Relaxed crystal structures

Bi3O3SBr (Pmn21), relaxed in r2SCAN+D4:
{"group": "Pmn2_1", "cell": {"a": 3.862, "b": 20.255, "c": 3.905}, "sites": [["Bi", "2a", 0, 0.0622, 0.09], ["Bi", "2a", 0, 0.2309, 0.8829], ["Bi", "2a", 0, 0.6448, 0.9046], ["O", "2a", 0, 0.0006, 0.5553], ["O", "2a", 0, 0.2926, 0.4118], ["O", "2a", 0, 0.7065, 0.4071], ["S", "2a", 0, 0.853, -0.0226], ["Br", "2a", 0, 0.4333, 0.9095]]}

Bi2ThO4Se (P4/mmm), relaxed in r2SCAN+D4:
{"group": "P4/mmm", "cell": {"a": 3.922, "c": 8.909}, "sites": [["Th", "1a", 0, 0, 0], ["Bi", "2h", 0.5, 0.5, 0.2971], ["O", "4i", 0, 0.5, 0.1569], ["Se", "1b", 0, 0, 0.5]]}

LaBi2O4Br (P4/mmm), relaxed in r2SCAN+D4:
{"group": "P4/mmm", "cell": {"a": 3.964, "c": 9.323}, "sites": [["La", "1a", 0, 0, 0], ["Bi", "2h", 0.5, 0.5, 0.276], ["O", "4i", 0, 0.5, 0.1622], ["Br", "1b", 0, 0, 0.5]]}

LaBiO2Se (I4mm), relaxed in r2SCAN+D4:
{"group": "I4mm", "cell": {"a": 3.95, "c": 12.386}, "sites": [["La", "2a", 0, 0, 0.3603], ["Bi", "2a", 0, 0, 0.6577], ["O", "4b", 0, 0.5, 0.2479], ["Se", "2a", 0, 0, -0.008]]}

Bi2AcO4I (P4/mmm), relaxed in r2SCAN+D4:
{"group": "P4/mmm", "cell": {"a": 4.044, "c": 9.799}, "sites": [["Ac", "1a", 0, 0, 0], ["Bi", "2h", 0.5, 0.5, 0.2669], ["O", "4i", 0, 0.5, 0.1619], ["I", "1b", 0, 0, 0.5]]}

LaBi2O4Cl (P4/mmm), relaxed in r2SCAN+D4:
{"group": "P4/mmm", "cell": {"a": 3.943, "c": 9.084}, "sites": [["La", "1a", 0, 0, 0], ["Bi", "2h", 0.5, 0.5, 0.2847], ["O", "4i", 0, 0.5, 0.1671], ["Cl", "1b", 0, 0, 0.5]]}
